Relaxed point defects in Sb8Se9S3 (P-1)

Each is one defect in a periodic cell, named by the atoms that it adds and removes. Nearby atoms may have rearranged, and its site needn't be the most stable one. Unless it was free, the lattice is the bulk crystal's, which may come from another functional.

One interstitial Na atom (NaS12Sb32Se36, charge -1), loosely relaxed in r2SCAN+rVV10:
81
Lattice="3.9864 -0.0752 11.9269 7.8904 11.5431 -0.0121 -7.9058 11.5371 0.0012" pbc="T T T"
Sb -0.798 9.418 0.098
Sb -4.934 9.8 0.197
Sb 2.895 9.384 0.296
S -4.662 15.724 0.339
Sb -0.959 21.254 0.257
Se -1.018 4.235 0.595
Se -0.956 15.913 0.614
S 3.085 16.129 0.584
S 1.008 10.907 1.145
S -6.912 10.907 1.337
Se -3.091 11.117 1.424
Se 5.074 11.06 1.459
Sb -2.849 17.605 1.545
Sb -3.034 6.267 1.622
Sb 1.046 17.844 1.694
Na 1.325 4.339 2.101
Se -1.003 19.567 2.357
Se 2.955 19.66 2.395
Se -1.199 8.559 2.58
Se 3.086 8.506 2.793
Sb 0.898 7.089 3.051
Se -2.947 13.725 3.438
Se 0.961 13.68 3.384
Se 0.923 2.022 3.509
Se 4.932 13.748 3.509
Sb -4.805 11.815 4.19
Sb 2.942 11.914 4.22
Sb -1.011 11.823 4.254
Sb 6.755 11.79 4.257
Se -1.032 16.673 4.342
Se -1.072 4.991 4.439
Se 2.943 16.611 4.406
Se 2.957 4.988 4.51
Se 0.98 21.505 5.299
Se 0.994 10.066 5.389
S -2.984 10.178 5.376
S 4.871 10.158 5.439
Sb 0.922 15.266 5.507
Sb -2.916 15.195 5.635
Sb 1.034 3.475 5.699
Sb -0.622 7.401 5.668
Sb 4.822 15.248 5.754
Sb 6.886 7.744 6.213
Sb 3.019 19.179 6.302
Sb 3.043 7.705 6.351
Se 2.956 1.519 6.529
S 6.882 12.847 6.51
S -0.995 12.873 6.484
Se 2.91 13.029 6.581
Se 1.035 6.38 7.422
Se 0.921 17.933 7.396
Se 4.983 6.35 7.512
Se 4.778 17.759 7.553
Sb -2.876 11.012 7.704
Sb 8.841 11.038 7.654
Sb 4.919 11.188 7.692
Sb 0.854 11.029 7.797
Se -1.036 9.216 8.354
Se 6.876 9.271 8.412
Se 2.966 20.811 8.438
Se 2.944 9.314 8.479
Se 1.125 15.033 9.246
Se 1.114 3.533 9.402
Se 5.029 3.487 9.377
Se 5.138 15.098 9.532
Sb 3.228 16.907 10.02
Sb -0.715 16.826 10.122
Sb 3.087 5.26 10.196
Sb 7.078 16.981 10.206
Se 7.013 12.14 10.258
Se -0.914 12.174 10.319
S 3.125 12.255 10.342
S 3.014 0.697 10.455
Se 5.019 18.754 11.199
S 1.145 7.201 11.325
S 0.951 18.668 11.317
Sb 4.964 1.931 11.501
Sb 1.126 13.554 11.519
Se 4.998 7.407 11.608
Sb 5.018 13.217 11.595
Sb 9.012 13.468 11.597

One interstitial Cu atom (CuS12Sb32Se36, charge +1), loosely relaxed in r2SCAN+rVV10:
81
Lattice="3.9864 -0.0752 11.9269 7.8904 11.5431 -0.0121 -7.9058 11.5371 0.0012" pbc="T T T"
Sb -4.984 9.565 0.295
Sb -0.97 9.635 0.329
Sb 2.913 9.583 0.301
Sb -0.97 21.117 0.323
S 2.938 4.454 0.611
S 2.947 15.972 0.603
Se -0.984 4.236 0.679
Se -1.009 15.815 0.652
S -6.914 10.82 1.376
S 0.978 10.855 1.377
Se 4.913 10.934 1.522
Se -2.997 10.962 1.51
Sb -3.105 6.09 1.695
Sb -3.022 17.688 1.683
Sb 1.058 6.206 1.763
Sb 0.943 17.794 1.763
Se -1.032 8.037 2.467
Se 2.961 8.044 2.507
Se -1.035 19.575 2.475
Se 2.937 19.575 2.495
Se 0.996 2.15 3.424
Se -2.958 13.841 3.421
Se 1.036 13.822 3.394
Se 4.986 13.745 3.458
Sb -0.959 12.15 4.063
Sb 6.891 11.828 4.23
Sb -4.922 11.936 4.157
Sb 3.034 11.942 4.162
Se -0.985 16.689 4.408
Se -0.965 5.073 4.463
Se 2.965 5.079 4.454
Cu -1.116 9.343 4.46
Se 2.984 16.622 4.453
Se 1.084 9.924 5.274
Se 1.021 21.541 5.315
S -3.04 10.008 5.367
S 4.928 10.177 5.376
Sb 1.01 3.657 5.618
Sb 0.975 15.34 5.638
Sb 4.938 15.239 5.662
Sb -2.939 15.346 5.67
Sb 3.01 7.729 6.323
Sb 6.915 7.709 6.283
Sb 2.993 19.308 6.301
Sb -0.962 7.454 6.361
S -0.974 12.85 6.404
Se 3.016 1.441 6.539
S 6.93 12.868 6.464
Se 2.935 13.007 6.534
Se 1.097 6.302 7.548
Se 4.979 6.336 7.532
Se 0.984 17.922 7.472
Sb 0.942 11.027 7.645
Sb -2.877 11.072 7.604
Sb 4.975 11.176 7.635
Se 4.891 17.837 7.556
Sb 8.884 11.11 7.679
Se -0.982 9.207 8.429
Se 6.9 9.297 8.427
Se 2.992 9.328 8.453
Se 2.978 20.864 8.459
Se 0.998 15.005 9.426
Se 1.017 3.441 9.455
Se 4.999 3.476 9.465
Se 4.994 15.014 9.472
Sb 2.988 5.222 10.235
Sb 2.973 16.779 10.198
Sb 6.997 5.364 10.271
Sb 7.01 16.886 10.273
Se -0.956 12.064 10.352
Se 6.943 12.075 10.385
S 2.978 12.179 10.516
S 10.884 12.185 10.52
Se 4.947 7.214 11.329
Se 4.95 18.756 11.302
S 1.017 7.05 11.398
S 1.011 18.61 11.363
Sb 4.937 1.883 11.575
Sb 1.025 13.408 11.586
Sb 4.924 13.414 11.578
Sb 8.955 13.422 11.617

One interstitial Cu atom (CuS12Sb32Se36, charge +3), loosely relaxed in r2SCAN+rVV10:
81
Lattice="3.9864 -0.0752 11.9269 7.8904 11.5431 -0.0121 -7.9058 11.5371 0.0012" pbc="T T T"
Sb 2.724 9.664 0.243
Sb -1.132 21.32 0.187
Sb -5.149 9.548 0.311
Sb -1.128 9.469 0.345
S 2.687 4.169 0.61
Se -1.14 4.275 0.68
S 2.74 15.987 0.692
Se -1.322 15.751 0.888
S 0.769 10.813 1.423
S 0.815 22.33 1.422
Se -3.151 10.853 1.546
Se 4.749 10.962 1.489
Sb -3.207 6.104 1.729
Sb 0.758 6.186 1.731
Sb 4.771 6.788 1.758
Sb 0.865 17.773 1.793
Cu -3.465 15.814 2.188
Se -1.151 7.978 2.523
Se 2.803 19.557 2.523
Se -1.109 19.744 2.513
Se 2.737 8.178 2.579
Se 1.219 2.052 3.316
Se -2.802 13.793 3.416
Se 5.154 13.751 3.414
Se 1.194 13.714 3.458
Sb 7.087 11.847 4.207
Sb 3.234 11.951 4.214
Se 3.297 5.04 4.26
Sb -4.685 11.812 4.274
Sb -0.687 11.887 4.271
Se -0.762 5.078 4.381
Se 3.139 16.636 4.462
Se -0.777 16.66 4.465
Se 1.146 10.071 5.305
Se 1.195 21.536 5.31
Sb 1.188 3.568 5.438
S -2.753 10.083 5.385
S 5.144 10.18 5.373
Sb 5.148 15.265 5.598
Sb -2.711 15.276 5.681
Sb 1.174 15.269 5.656
Sb -0.78 7.66 6.282
Sb 7.139 7.669 6.342
Sb 3.219 7.828 6.346
Sb 3.195 19.204 6.33
S 7.169 12.966 6.405
S -0.833 12.959 6.463
Se 3.156 1.462 6.59
Se 3.163 13.047 6.582
Se 1.272 6.328 7.368
Se 5.106 6.332 7.494
Se 5.163 17.851 7.529
Sb -2.723 11.077 7.63
Sb 5.205 11.213 7.602
Se 1.203 17.891 7.558
Sb 9.101 11.087 7.693
Sb 1.134 11.153 7.691
Se -0.772 9.245 8.438
Se 3.157 9.412 8.441
Se 7.069 9.291 8.457
Se 3.166 20.862 8.462
Se 4.802 3.431 9.453
Se 0.811 3.456 9.47
Se 0.843 14.871 9.467
Se 4.716 15.024 9.633
Sb 2.719 5.299 10.227
Sb 6.775 5.125 10.289
Sb 6.712 16.875 10.33
Se -1.14 12.001 10.424
Se 6.731 12.097 10.439
Sb 2.678 16.716 10.364
S 2.85 12.086 10.537
S 10.688 12.163 10.563
Se 4.828 7.187 11.296
Se 4.724 18.7 11.323
S 0.869 7.036 11.394
S 8.689 7.262 11.377
Sb 4.823 1.928 11.631
Sb 0.884 13.253 11.635
Sb 8.774 13.452 11.64
Sb 4.711 13.311 11.708

One interstitial Cu atom (CuS12Sb32Se36, charge -1), loosely relaxed in r2SCAN+rVV10:
81
Lattice="3.9864 -0.0752 11.9269 7.8904 11.5431 -0.0121 -7.9058 11.5371 0.0012" pbc="T T T"
Sb -4.91 9.668 0.34
Sb -0.913 21.221 0.369
S 2.91 15.683 0.494
S 2.988 4.35 0.624
Se -1.011 15.809 0.644
Se -0.985 4.127 0.653
Cu 3.979 9.026 0.677
S -6.811 10.815 1.474
S 0.801 10.917 1.456
Se 5.09 10.935 1.564
Se -3.068 11.043 1.59
Sb 4.772 6.117 1.792
Sb -2.912 6.249 1.778
Sb 0.987 17.789 1.771
Sb 0.938 6.313 1.873
Se -1.055 8.033 2.402
Se -0.974 19.513 2.478
Se 3.008 19.569 2.511
Se 2.903 7.982 2.599
Se 1.051 2.141 3.455
Se -2.871 13.742 3.507
Se 1.018 13.68 3.466
Se 5.003 13.717 3.502
Sb -0.948 11.826 4.242
Sb 6.902 11.829 4.245
Sb -4.845 11.904 4.198
Sb 3.069 11.851 4.206
Se -0.944 5.064 4.461
Se -0.951 16.637 4.472
Se 3 16.588 4.473
Se 3.021 5.017 4.553
Se 1.052 9.939 5.328
Se 1.055 21.517 5.348
S -2.907 10.085 5.427
S 4.973 10.157 5.373
Sb 1.036 15.2 5.633
Sb 1.002 3.608 5.657
Sb -2.901 15.208 5.728
Sb 4.984 15.281 5.679
Sb 6.959 7.555 6.233
Sb 3.033 7.627 6.28
Sb -0.937 7.659 6.27
Sb 3.021 19.299 6.337
S -0.918 12.82 6.5
S 6.982 12.858 6.504
Se 3.025 1.46 6.591
Se 2.979 12.967 6.561
Se 1.05 6.345 7.503
Se 1.037 17.915 7.517
Se 4.981 17.875 7.524
Se 5.007 6.313 7.569
Sb 1.025 11.044 7.696
Sb -2.85 11.099 7.668
Sb 5.013 11.095 7.667
Sb 8.921 11.102 7.688
Se -0.947 9.222 8.447
Se 3.044 9.277 8.427
Se 6.951 9.261 8.394
Se 3.017 20.846 8.489
Se 1.055 3.314 9.437
Se 1.021 14.973 9.421
Se 4.879 15.008 9.428
Se 5.053 3.421 9.486
Sb 2.994 5.161 10.223
Sb 2.968 16.799 10.192
Sb 6.959 5.361 10.341
Sb 7.054 16.815 10.277
Se -0.938 12.038 10.386
Se 6.888 12.257 10.355
S 2.932 12.227 10.55
S 10.966 12.13 10.569
S 1.02 6.899 11.347
Se 4.892 7.033 11.321
Sb 6.006 9.919 11.31
Se 5.037 18.646 11.285
S 0.908 18.649 11.493
Sb 4.979 1.883 11.619
Sb 0.968 13.488 11.627
Sb 9.051 13.431 11.694
Sb 4.988 13.74 11.709
Sb 3.043 10.013 11.878

One interstitial Cu atom (CuS12Sb32Se36, atomic moments summing to 0.6 μB), loosely relaxed in r2SCAN+rVV10:
81
Lattice="3.9864 -0.0752 11.9269 7.8904 11.5431 -0.0121 -7.9058 11.5371 0.0012" pbc="T T T"
Sb -1.096 9.959 0.158
Sb -4.953 9.6 0.321
Sb -0.895 21.212 0.378
S 2.921 15.688 0.477
Se -0.993 4.148 0.626
S 2.96 4.415 0.636
Se -1.018 15.794 0.624
Cu 4.084 8.985 0.737
S 0.808 10.866 1.42
S -6.792 10.831 1.465
Se 5.087 10.941 1.56
Se -3.061 10.984 1.601
Sb -2.946 6.223 1.742
Sb 4.745 6.08 1.776
Sb 0.934 6.303 1.815
Sb 0.962 17.793 1.776
Se -1.08 8.04 2.391
Se -0.964 19.53 2.488
Se 2.984 19.554 2.504
Se 2.892 7.967 2.578
Se 1.046 2.13 3.462
Se -2.868 13.731 3.508
Se 1.021 13.673 3.461
Se 5.003 13.716 3.487
Sb 3.072 11.863 4.214
Sb -0.965 11.842 4.269
Sb 6.912 11.829 4.257
Sb -4.878 11.898 4.255
Se -0.94 5.088 4.421
Se 3.022 5.027 4.522
Se -0.945 16.644 4.46
Se 3.004 16.598 4.454
Se 1.06 9.932 5.355
S -2.907 10.087 5.446
S 4.978 10.149 5.388
Se 1.056 21.53 5.352
Sb 1.005 3.658 5.63
Sb 1.039 15.213 5.617
Sb 4.99 15.3 5.65
Sb -2.904 15.222 5.708
Sb 6.962 7.548 6.232
Sb -0.933 7.687 6.284
Sb 3.033 7.7 6.313
Sb 3.035 19.287 6.35
S -0.919 12.832 6.517
S 6.981 12.846 6.514
Se 3.025 1.476 6.608
Se 2.988 12.977 6.567
Se 1.054 6.354 7.49
Se 1.043 17.902 7.512
Se 4.987 17.868 7.525
Se 5.009 6.314 7.553
Sb 1.035 11.049 7.714
Sb -2.855 11.095 7.688
Sb 5.029 11.129 7.654
Sb 8.928 11.088 7.709
Se 6.963 9.264 8.39
Se -0.946 9.223 8.465
Se 3.051 9.288 8.469
Se 3.02 20.834 8.508
Se 1.058 3.335 9.405
Se 1.003 14.98 9.42
Se 4.879 14.98 9.419
Se 5.062 3.435 9.484
Sb 3.004 5.17 10.184
Sb 2.977 16.774 10.163
Sb 6.949 5.378 10.319
Sb 7.037 16.823 10.26
Se -0.939 12.023 10.377
Se 6.902 12.257 10.363
S 3.083 0.611 10.57
S 2.913 12.185 10.611
S 0.995 6.912 11.327
Se 4.882 7.078 11.286
Se 5.027 18.653 11.284
Sb 6.139 9.926 11.367
S 0.937 18.638 11.48
Sb 4.993 1.851 11.606
Sb 0.987 13.478 11.598
Sb 9.061 13.51 11.665
Sb 4.956 13.726 11.709

One interstitial Cu atom (CuS12Sb32Se36, charge +2, atomic moments summing to 0.7 μB), loosely relaxed in r2SCAN+rVV10:
81
Lattice="3.9864 -0.0752 11.9269 7.8904 11.5431 -0.0121 -7.9058 11.5371 0.0012" pbc="T T T"
Sb -1.116 21.299 0.209
Sb -1.12 9.488 0.332
Sb -5.133 9.565 0.296
Sb 2.741 9.64 0.256
S 2.685 4.166 0.601
Se -1.13 4.286 0.681
S 2.747 15.988 0.659
Se -1.291 15.745 0.837
S 0.775 10.827 1.388
S 0.842 22.368 1.389
Se -3.135 10.869 1.532
Se 4.765 10.974 1.485
Sb -3.219 6.1 1.714
Sb 0.762 6.207 1.764
Sb 4.782 6.745 1.817
Sb 0.85 17.781 1.781
Cu -3.505 15.734 2.163
Se -1.162 7.987 2.508
Se 2.801 19.565 2.504
Se -1.081 19.761 2.51
Se 2.741 8.206 2.582
Se 1.185 2.076 3.353
Se 5.15 13.745 3.442
Se -2.778 13.762 3.446
Se 1.184 13.692 3.45
Sb -0.691 11.836 4.249
Sb 7.087 11.842 4.219
Sb 3.232 11.935 4.216
Se 3.248 5.016 4.298
Sb -4.701 11.818 4.253
Se -0.792 5.09 4.395
Se 3.13 16.63 4.464
Se -0.79 16.659 4.456
Se 1.171 10.042 5.334
Se 1.181 21.529 5.337
S -2.779 10.089 5.391
S 5.133 10.159 5.386
Sb 1.172 3.607 5.478
Sb 1.163 15.254 5.633
Sb 5.13 15.27 5.621
Sb -2.724 15.269 5.679
Sb -0.794 7.672 6.285
Sb 7.118 7.673 6.33
Sb 3.176 19.232 6.334
Sb 3.204 7.8 6.353
S 7.135 12.931 6.428
S -0.821 12.91 6.453
Se 3.149 1.456 6.578
Se 3.153 13.033 6.582
Se 1.24 6.34 7.404
Se 5.105 6.324 7.51
Se 1.186 17.892 7.534
Se 5.144 17.866 7.529
Sb -2.719 11.099 7.629
Sb 5.206 11.188 7.617
Sb 1.144 11.134 7.708
Sb 9.083 11.089 7.708
Se -0.787 9.25 8.443
Se 7.068 9.28 8.463
Se 3.157 9.378 8.457
Se 3.156 20.867 8.467
Se 0.834 3.461 9.458
Se 4.817 3.451 9.466
Se 0.848 14.897 9.456
Se 4.752 15.031 9.585
Sb 2.738 5.294 10.225
Sb 6.794 5.168 10.303
Sb 2.707 16.727 10.342
Sb 6.739 16.88 10.302
Se -1.134 12.023 10.415
Se 6.757 12.106 10.421
S 2.861 12.109 10.514
S 10.693 12.177 10.556
Se 4.839 7.189 11.318
Se 4.746 18.714 11.315
S 0.873 7.04 11.387
S 8.708 7.231 11.418
Sb 4.82 1.932 11.638
Sb 0.899 13.282 11.612
Sb 8.778 13.45 11.631
Sb 4.726 13.347 11.674

One interstitial Co atom (CoS12Sb32Se36, charge +3, atomic moments summing to 1.9 μB), loosely relaxed in r2SCAN+rVV10:
81
Lattice="3.9864 -0.0752 11.9269 7.8904 11.5431 -0.0121 -7.9058 11.5371 0.0012" pbc="T T T"
Sb 3.03 9.727 0.188
Sb -4.832 9.504 0.302
Sb -0.83 9.522 0.294
Sb -0.813 21.202 0.251
Se -0.833 15.681 0.64
S 3.038 15.983 0.622
Se -0.828 4.249 0.722
S -4.596 15.803 0.827
S -6.734 10.821 1.406
S 1.079 10.802 1.385
Se -2.823 10.849 1.507
Se 5.027 10.967 1.467
Sb -2.877 6.089 1.713
Sb 5.081 6.821 1.691
Sb 1.216 17.687 1.708
Sb 1.083 6.219 1.827
Co -2.733 15.881 2.167
Se -0.875 7.986 2.478
Se 3.073 19.529 2.503
Se -0.824 19.749 2.542
Se 3.052 8.168 2.561
Se 0.802 13.619 3.273
Se -3.116 13.787 3.373
Se 4.813 13.773 3.436
Se 0.786 2.163 3.476
Sb 2.847 11.954 4.124
Se -1.454 16.626 4.121
Sb -5.251 11.891 4.195
Sb 6.658 11.893 4.247
Sb -1.166 11.703 4.314
Se -1.116 5.117 4.429
Se 2.797 16.615 4.466
Se 2.762 5.077 4.556
Se 0.836 9.988 5.281
Se 0.861 21.574 5.286
S -3.083 10.076 5.418
S 4.727 10.205 5.381
Sb 0.84 15.021 5.447
Sb -3.15 15.213 5.648
Sb 4.794 15.315 5.636
Sb 0.785 3.734 5.693
Sb 2.839 7.64 6.344
Sb -1.165 7.696 6.286
Sb 6.722 7.752 6.32
Sb 2.797 19.214 6.334
Se 2.85 1.472 6.538
S -1.131 12.883 6.456
S 6.741 12.877 6.509
Se 2.691 13.132 6.476
Se 0.753 17.895 7.448
Se 4.836 6.312 7.531
Se 0.83 6.359 7.52
Se 4.765 17.872 7.534
Sb 4.807 11.151 7.638
Sb 0.771 11.035 7.686
Sb -3.09 11.071 7.666
Sb 8.719 11.179 7.651
Se 2.817 9.317 8.442
Se 6.742 9.351 8.422
Se -1.142 9.231 8.475
Se 2.792 20.88 8.46
Se 1.178 14.876 9.425
Se 1.167 3.459 9.488
Se 5.119 14.967 9.474
Se 5.248 3.473 9.609
Sb 3.157 16.678 10.173
Sb 3.221 5.254 10.264
Sb 7.171 16.902 10.269
Se -0.85 11.991 10.395
Se 7.092 12.068 10.386
Sb -0.633 16.734 10.416
S 3.16 12.061 10.487
S 3.174 0.673 10.588
Se 5.046 18.725 11.293
S 1.186 18.851 11.313
S 1.161 7.015 11.38
Se 5.171 7.108 11.35
Sb 1.212 13.243 11.577
Sb 5.019 13.354 11.598
Sb 9.103 13.453 11.641
Sb 5.134 1.801 11.714

One interstitial Co atom (CoS12Sb32Se36, charge +1, atomic moments summing to 1.9 μB), loosely relaxed in r2SCAN+rVV10:
81
Lattice="3.9864 -0.0752 11.9269 7.8904 11.5431 -0.0121 -7.9058 11.5371 0.0012" pbc="T T T"
Sb 2.914 9.657 0.246
Sb -0.967 21.15 0.29
Sb -4.932 9.64 0.378
Sb -0.986 9.634 0.368
S 2.971 15.979 0.539
Se -0.992 4.344 0.611
S 2.962 4.573 0.557
Se -0.986 15.879 0.628
S -6.911 10.893 1.367
S 0.978 10.886 1.35
Se 4.935 10.982 1.478
Se -2.978 11.086 1.595
Sb -3.047 17.733 1.634
Sb -3.006 6.155 1.651
Sb 1.007 6.338 1.696
Sb 0.982 17.859 1.701
Se 2.971 8.116 2.441
Se -1.001 19.625 2.437
Se -1.045 8.076 2.492
Se 2.967 19.632 2.522
Se 0.987 2.14 3.504
Se 0.978 13.676 3.472
Se 4.982 13.691 3.483
Se -2.941 14.027 3.79
Sb 2.999 11.89 4.219
Se 2.683 5.285 4.293
Sb 6.869 11.795 4.259
Sb -1.022 11.985 4.292
Sb -4.874 12.09 4.271
Se -0.692 16.832 4.258
Se -1.053 5.112 4.36
Se 3.039 16.606 4.394
Co -2.93 16.285 4.893
Se 0.914 10.053 5.343
Se 1.073 21.546 5.343
S 4.937 10.093 5.369
S -2.954 10.014 5.524
Sb 0.93 3.878 5.596
Sb 4.953 15.269 5.639
Sb 1.018 15.395 5.584
Sb 2.877 7.683 6.096
Sb 7.011 7.741 6.073
Sb -1.039 7.705 6.23
Sb 3.024 19.251 6.252
S 6.923 12.754 6.537
S -0.908 12.83 6.635
Se 2.952 12.938 6.603
Se 2.887 1.442 6.75
Sb -2.814 14.486 6.68
Se 4.931 6.206 7.002
Se 0.976 6.364 7.422
Se 0.997 17.921 7.41
Se 4.945 17.854 7.47
Sb 4.966 11.132 7.607
Sb -2.955 10.819 7.82
Sb 1.1 10.88 7.815
Sb 8.734 10.928 7.77
Se 6.836 9.138 8.408
Se 3.037 9.16 8.435
Se -0.956 9.107 8.527
Se 2.931 20.694 8.522
Se 1.04 3.502 9.395
Se 4.986 15.044 9.42
Se 1.006 15.081 9.429
Se 5.019 3.534 9.592
Sb 2.936 5.378 10.187
Sb 7.052 5.474 10.222
Sb 3.016 16.839 10.167
Sb 6.983 16.904 10.226
Se 6.948 12.138 10.345
Se -0.941 12.12 10.377
S 3.031 0.691 10.518
S 2.959 12.252 10.51
Se 4.925 7.357 11.228
Se 5.008 18.838 11.234
S 1.024 7.089 11.328
S 1.041 18.67 11.317
Sb 1.047 13.486 11.609
Sb 4.925 13.481 11.554
Sb 8.959 13.516 11.568
Sb 4.958 1.786 11.682

One interstitial Co atom (CoS12Sb32Se36, charge -1, atomic moments summing to 1.8 μB), loosely relaxed in r2SCAN+rVV10:
81
Lattice="3.9864 -0.0752 11.9269 7.8904 11.5431 -0.0121 -7.9058 11.5371 0.0012" pbc="T T T"
Sb -4.977 9.536 0.278
Sb 2.935 9.497 0.265
Sb -0.977 9.554 0.302
Sb -0.964 21.057 0.273
S 2.983 4.379 0.539
Se -0.992 4.263 0.626
Se -0.999 15.775 0.62
S 2.978 15.956 0.573
S -6.922 10.798 1.324
S 0.984 10.805 1.328
Se -2.971 10.9 1.506
Se 4.929 10.893 1.451
Sb -3.051 6.071 1.661
Sb -3.067 17.636 1.657
Sb 0.984 17.762 1.734
Sb 0.944 6.206 1.757
Se -1.005 7.997 2.443
Se -1.024 19.538 2.429
Se 2.952 8.024 2.481
Se 2.942 19.564 2.47
Se 1.026 2.198 3.431
Se 5.036 13.802 3.419
Se -2.879 13.714 3.466
Se 1.066 13.705 3.47
Sb 3.068 12.024 4.109
Sb 6.953 11.972 4.074
Sb -0.925 11.831 4.233
Sb -4.851 11.949 4.196
Se -0.969 16.657 4.321
Se 3.103 5.135 4.357
Se -0.921 5.205 4.361
Se 2.974 16.676 4.424
Se 1.056 9.944 5.309
Se 1.036 21.463 5.342
S -2.915 10.141 5.369
Co 6.175 14.648 5.419
S 4.997 9.91 5.456
Sb 0.886 3.926 5.645
Sb -2.922 15.381 5.598
Sb 1.019 15.502 5.652
Sb -0.895 7.724 6.159
Sb 6.908 7.81 6.235
Sb 2.954 19.373 6.239
Sb 3.071 7.743 6.259
S 6.893 12.799 6.424
S -0.919 12.801 6.5
Se 2.993 1.443 6.57
Se 3.003 12.859 6.568
Sb 4.221 15.664 6.648
Se 1.01 6.373 7.439
Se 1.035 17.917 7.406
Se 4.99 6.33 7.472
Sb 4.957 11.019 7.637
Sb -2.837 11.198 7.596
Se 4.985 18.058 7.572
Sb 1 11.043 7.675
Sb 8.958 11.026 7.702
Se -0.97 9.236 8.394
Se 2.988 9.228 8.481
Se 6.977 9.193 8.477
Se 3.008 20.848 8.451
Se 1.031 3.424 9.432
Se 5.006 3.447 9.427
Se 1.028 14.947 9.396
Se 5.033 14.964 9.526
Sb 3.014 5.212 10.146
Sb 3.007 16.699 10.125
Sb 7.017 5.359 10.246
Sb 7.052 16.876 10.238
Se -0.948 12.065 10.361
Se 6.945 12.06 10.36
S 3.003 12.159 10.532
S 10.879 12.165 10.488
S 1.033 7.03 11.348
Se 4.972 7.177 11.268
S 1.002 18.584 11.328
Se 4.964 18.726 11.27
Sb 4.942 1.861 11.548
Sb 1.051 13.446 11.596
Sb 8.947 13.365 11.612
Sb 4.94 13.292 11.666

One interstitial Co atom (CoS12Sb32Se36, atomic moments summing to 2.6 μB), loosely relaxed in r2SCAN+rVV10:
81
Lattice="3.9864 -0.0752 11.9269 7.8904 11.5431 -0.0121 -7.9058 11.5371 0.0012" pbc="T T T"
Sb -4.971 9.54 0.296
Sb -0.982 9.524 0.307
Sb 2.941 9.487 0.257
Sb -0.951 21.056 0.272
S 2.983 4.37 0.537
Se -0.985 4.231 0.63
Se -0.999 15.789 0.644
S 2.983 15.967 0.583
S -6.917 10.796 1.339
S 0.976 10.806 1.315
Se 4.935 10.874 1.447
Se -2.965 10.892 1.515
Sb -3.026 17.637 1.623
Sb -3.032 6.072 1.683
Sb 0.964 6.216 1.745
Sb 0.984 17.768 1.742
Se -1.028 19.54 2.434
Se -0.989 8 2.468
Se 2.945 8.021 2.472
Se 2.961 19.549 2.481
Se 1.09 2.142 3.395
Se 5.007 13.713 3.367
Se -2.86 13.707 3.459
Se 1.025 13.679 3.465
Sb 3.083 11.948 4.125
Sb 6.952 11.886 4.081
Sb -0.931 11.846 4.226
Sb -4.816 11.897 4.197
Se -1.019 16.693 4.319
Se -0.835 5.143 4.406
Se 3.105 5.1 4.37
Se 2.952 16.643 4.46
Se 1.051 9.928 5.336
Co 5.899 14.787 5.304
Se 1.021 21.525 5.326
S -2.917 10.084 5.402
S 5.012 10.097 5.357
Sb 1.08 3.823 5.535
Sb -2.897 15.325 5.617
Sb 0.943 15.451 5.587
Sb -0.854 7.752 6.198
Sb 3.079 7.761 6.3
Sb 6.915 7.759 6.253
S 6.877 12.974 6.305
Sb 2.947 19.394 6.254
S -0.921 12.786 6.511
Se 2.937 12.896 6.546
Se 3.033 1.435 6.564
Sb 4.045 15.708 6.794
Se 1.089 6.388 7.442
Se 0.997 17.92 7.403
Se 5.003 6.326 7.497
Sb 4.981 11.133 7.582
Sb -2.83 11.189 7.6
Se 4.962 18.094 7.594
Sb 8.943 11.042 7.704
Sb 1.01 11.052 7.694
Se -0.959 9.224 8.422
Se 6.937 9.254 8.439
Se 3.073 9.304 8.472
Se 2.965 20.871 8.469
Se 1.022 3.414 9.418
Se 5.002 3.435 9.422
Se 1.042 14.941 9.394
Se 5.034 14.979 9.561
Sb 3.003 5.191 10.164
Sb 7.02 5.318 10.232
Sb 3.004 16.718 10.163
Sb 7.051 16.875 10.251
Se -0.942 12.054 10.374
Se 6.944 12.053 10.359
S 3.001 12.156 10.52
S 10.881 12.165 10.5
Se 4.982 7.164 11.261
S 0.992 18.595 11.316
Se 4.975 18.714 11.274
S 1.043 7.024 11.372
Sb 4.944 1.87 11.558
Sb 1.045 13.444 11.594
Sb 8.952 13.39 11.605
Sb 4.945 13.227 11.681
